Relaxed structures from a DFT study of one Cs atom on free-standing monolayer 1H-MoS2 with two neighbouring empty S columns

They can include metastable forms and reference structures, such as a clean host or a free molecule. Learned potentials proposed many of the starting structures, and made any amorphous part.

A slab (CsMo27S50, net moment 1 μB), relaxed in r2SCAN+rVV10:
78
Lattice="14.2758 8.2421 0 -14.2758 8.2421 0 0 0 17" pbc="T T F"
S 12.08 6.99 5.841
S 2.168 1.26 5.878
S -2.329 3.997 5.899
S 0.743 3.982 5.9
S -5.541 4.114 5.892
S 3.93 4.072 5.901
S 7.139 4.126 5.9
S -3.957 6.85 5.897
S -0.796 6.841 5.898
S 2.363 6.835 5.897
S -10.439 6.898 5.889
S -7.168 6.879 5.895
S 5.549 6.863 5.901
S 8.775 6.892 5.898
S -8.781 9.616 5.901
S -5.553 9.625 5.901
S -2.361 9.645 5.898
S 0.787 9.63 5.895
S 3.947 9.632 5.896
S 7.165 9.62 5.895
S 10.442 9.616 5.886
S -3.923 12.408 5.898
S 5.532 12.375 5.891
S -0.732 12.49 5.881
S 2.304 12.469 5.891
Mo 0.621 2.141 7.438
Mo -2.205 2.155 7.436
Mo 3.877 2.238 7.449
Mo -7.147 5.039 7.443
Mo -3.946 4.995 7.444
Mo -0.791 4.974 7.444
Mo 2.35 4.979 7.447
Mo 5.533 5.019 7.449
Mo 8.75 5.058 7.447
Mo -12.096 7.701 7.421
Mo -8.781 7.793 7.444
Mo -5.557 7.779 7.447
Mo -2.372 7.786 7.447
Mo 0.785 7.776 7.447
Mo 3.95 7.782 7.447
Mo 7.161 7.787 7.446
Mo 10.404 7.812 7.441
Mo 13.526 7.848 7.406
Mo -7.161 10.531 7.449
Mo 5.552 10.539 7.443
Mo 8.774 10.53 7.443
Mo -3.95 10.562 7.447
Mo -0.77 10.587 7.444
Mo 2.35 10.571 7.442
Mo 3.922 13.313 7.435
Mo -2.31 13.365 7.436
Mo 0.775 13.514 7.419
S -2.329 3.993 8.982
S 0.742 3.977 8.985
S -5.542 4.114 8.993
S 3.928 4.073 8.995
S 7.141 4.127 8.996
S -3.956 6.847 8.994
S -0.796 6.838 8.993
S 2.362 6.835 8.996
S -10.452 6.896 8.979
S -7.17 6.875 8.994
S 5.55 6.866 8.994
S 8.78 6.894 8.991
S 12.106 7.004 9.014
S -12.118 9.481 9.002
S -8.781 9.612 8.994
S -5.551 9.624 8.994
S -2.359 9.646 8.994
S 0.788 9.632 8.993
S 3.947 9.636 8.992
S 7.165 9.623 8.993
S 10.446 9.616 8.993
S -3.915 12.414 8.989
S 5.527 12.378 8.988
S -0.722 12.507 8.986
S 2.297 12.48 8.973
Cs 0.892 15.061 11.159

A slab (CsMo27S50, net moment 1 μB), relaxed in r2SCAN+rVV10:
78
Lattice="14.2758 8.2421 0 -14.2758 8.2421 0 0 0 17" pbc="T T F"
S 0.823 0.548 5.794
S -5.523 4.156 5.849
S -2.319 4.185 5.808
S 4.002 4.179 5.779
S 7.205 4.164 5.825
S -10.481 6.932 5.835
S -3.952 6.907 5.837
S -0.754 6.889 5.841
S 5.631 6.919 5.832
S 8.863 6.932 5.847
S -8.715 9.629 5.787
S -5.509 9.645 5.825
S -2.326 9.639 5.832
S 0.848 9.613 5.844
S 4.014 9.628 5.84
S 7.22 9.66 5.84
S 10.508 9.678 5.847
S -3.869 12.403 5.831
S -0.683 12.403 5.814
S 2.388 12.402 5.833
S -2.151 15.169 5.807
S 0.772 3.977 5.856
S 2.415 6.839 5.853
S -7.184 6.911 5.861
S 5.551 12.399 5.855
Mo 4.093 2.408 7.338
Mo 0.195 2.25 7.397
Mo -2.188 2.469 7.396
Mo 2.431 4.979 7.391
Mo -7.132 5.064 7.398
Mo -3.951 5.089 7.398
Mo -0.761 5.069 7.406
Mo 5.606 5.081 7.369
Mo -12.183 7.468 7.406
Mo -5.546 7.826 7.388
Mo -2.348 7.813 7.396
Mo 0.832 7.787 7.397
Mo 4.018 7.793 7.392
Mo 7.236 7.828 7.387
Mo 10.507 7.839 7.383
Mo -8.817 7.852 7.389
Mo -0.732 10.545 7.392
Mo 2.424 10.536 7.399
Mo -7.107 10.552 7.364
Mo -3.91 10.564 7.383
Mo 5.598 10.552 7.399
Mo 8.816 10.568 7.395
Mo -5.459 13.321 7.376
Mo -2.246 13.316 7.381
Mo 0.84 13.313 7.393
Mo 3.939 13.321 7.408
Mo -0.427 15.707 7.381
S -5.523 4.152 8.947
S 7.202 4.16 8.915
S 2.419 6.837 8.934
S -7.182 6.921 8.923
S 5.634 6.901 8.934
S 8.865 6.924 8.915
S -2.334 9.648 8.947
S 0.843 9.615 8.949
S 7.223 9.649 8.946
S -8.735 9.659 8.937
S -5.523 9.658 8.932
S 10.507 9.665 8.935
S -3.875 12.407 8.927
S 5.558 12.394 8.949
S -2.156 15.164 8.95
S 0.757 0.519 9.015
S 0.781 3.976 8.954
S -2.325 4.179 8.992
S 4.006 4.153 8.952
S -10.471 6.941 8.98
S -3.958 6.915 8.951
S -0.757 6.898 8.959
S 4.016 9.621 8.954
S -0.694 12.407 8.963
S 2.378 12.401 8.967
Cs 2.934 1.802 11.221

A slab (CsMo27S50, net moment 1 μB), relaxed in r2SCAN+rVV10:
78
Lattice="14.2758 8.2421 0 -14.2758 8.2421 0 0 0 17" pbc="T T F"
Cs 2.515 3.098 5.509
S -5.545 4.11 8.348
S -3.965 6.849 8.347
S -0.804 6.847 8.348
S 2.361 6.841 8.347
S -7.178 6.87 8.346
S 12.102 6.988 8.318
S -12.126 9.47 8.338
S -8.789 9.608 8.345
S -5.559 9.623 8.35
S -2.366 9.647 8.348
S 0.784 9.635 8.348
S 10.454 9.611 8.346
S 5.524 12.373 8.35
S -0.729 12.493 8.347
S -2.335 3.997 8.357
S 0.731 3.989 8.357
S 3.945 4.088 8.369
S 7.144 4.13 8.352
S -10.458 6.887 8.354
S 5.558 6.871 8.355
S 8.786 6.893 8.355
S 3.948 9.635 8.351
S 7.171 9.621 8.351
S -3.918 12.409 8.353
S 2.292 12.471 8.358
Mo 0.614 2.145 9.896
Mo -2.198 2.156 9.9
Mo 3.872 2.235 9.894
Mo -7.151 5.035 9.897
Mo -3.951 4.996 9.897
Mo -0.799 4.984 9.896
Mo 2.347 4.988 9.898
Mo 5.544 5.027 9.905
Mo 8.753 5.056 9.9
Mo -12.107 7.695 9.9
Mo -8.791 7.786 9.894
Mo -5.567 7.777 9.895
Mo -2.38 7.789 9.895
Mo 0.78 7.78 9.896
Mo 3.952 7.783 9.898
Mo 7.168 7.789 9.901
Mo 10.413 7.81 9.902
Mo 13.537 7.815 9.908
Mo -7.168 10.53 9.895
Mo 5.554 10.537 9.899
Mo 8.78 10.528 9.9
Mo -3.956 10.56 9.897
Mo -0.775 10.586 9.898
Mo 2.348 10.571 9.898
Mo 3.914 13.308 9.898
Mo -2.31 13.358 9.901
Mo 0.766 13.505 9.901
S -2.333 3.999 11.439
S 0.738 3.985 11.437
S -5.544 4.113 11.449
S 3.928 4.073 11.442
S 7.143 4.123 11.449
S -3.965 6.85 11.444
S -0.803 6.845 11.445
S 2.359 6.839 11.447
S -10.455 6.891 11.443
S -7.179 6.873 11.445
S 5.554 6.871 11.449
S 8.784 6.892 11.447
S -8.791 9.609 11.44
S -5.562 9.622 11.442
S -2.367 9.645 11.446
S 0.783 9.632 11.448
S 3.947 9.635 11.447
S 7.17 9.623 11.449
S -3.92 12.405 11.446
S 5.525 12.374 11.447
S 2.294 12.47 11.441
S 2.159 1.246 11.454
S 12.097 6.985 11.491
S 10.453 9.614 11.455
S -0.728 12.49 11.454

A slab (CsMo27S50, net moment 1 μB), relaxed in r2SCAN+rVV10:
78
Lattice="14.2758 8.2421 0 -14.2758 8.2421 0 0 0 17" pbc="T T F"
S -2.178 15.209 5.84
S 2.171 1.253 5.878
S -2.325 4.009 5.889
S 0.753 4.002 5.887
S -5.542 4.112 5.894
S 3.937 4.075 5.901
S 7.142 4.124 5.9
S -3.962 6.848 5.895
S 2.374 6.841 5.894
S -10.457 6.9 5.901
S -7.176 6.875 5.897
S -0.793 6.851 5.89
S 5.56 6.866 5.901
S 8.787 6.888 5.898
S -8.786 9.613 5.901
S -5.558 9.62 5.9
S -2.363 9.641 5.893
S 0.793 9.631 5.891
S 3.955 9.636 5.896
S 7.173 9.621 5.897
S 10.454 9.61 5.882
S -3.92 12.399 5.897
S 5.526 12.379 5.897
S -0.728 12.478 5.884
S 2.297 12.47 5.897
Mo -2.18 2.166 7.418
Mo 0.616 2.17 7.422
Mo 3.875 2.243 7.449
Mo -7.149 5.038 7.446
Mo -3.946 4.996 7.441
Mo -0.785 4.989 7.434
Mo 2.359 4.988 7.444
Mo 5.54 5.021 7.449
Mo -12.116 7.717 7.438
Mo -8.79 7.791 7.446
Mo -5.562 7.776 7.446
Mo -2.373 7.785 7.442
Mo 0.791 7.779 7.442
Mo 3.959 7.786 7.446
Mo 7.174 7.787 7.446
Mo 10.424 7.806 7.436
Mo -7.164 10.528 7.449
Mo 5.558 10.541 7.446
Mo 8.785 10.528 7.443
Mo -3.951 10.554 7.446
Mo -0.769 10.578 7.442
Mo 2.354 10.572 7.442
Mo -5.52 13.295 7.446
Mo -2.308 13.349 7.44
Mo 3.911 13.316 7.443
Mo 0.76 13.495 7.435
Mo -0.703 16.019 7.405
S 2.148 1.255 9.002
S -2.319 3.998 8.973
S 0.745 3.992 8.98
S -5.54 4.112 8.993
S 3.934 4.078 8.994
S 7.145 4.125 8.996
S -3.958 6.846 8.991
S -0.792 6.846 8.988
S 2.37 6.841 8.993
S -10.463 6.901 8.984
S -7.176 6.874 8.996
S 5.56 6.869 8.993
S 8.796 6.892 8.988
S -8.786 9.611 8.995
S -5.555 9.62 8.993
S -2.36 9.64 8.992
S 0.793 9.631 8.992
S 3.952 9.638 8.993
S 7.175 9.622 8.993
S 10.473 9.61 8.984
S -3.915 12.402 8.99
S 5.523 12.38 8.992
S -0.726 12.481 8.993
S 2.293 12.472 8.981
S -2.152 15.225 9.012
Cs -0.793 1.49 11.16
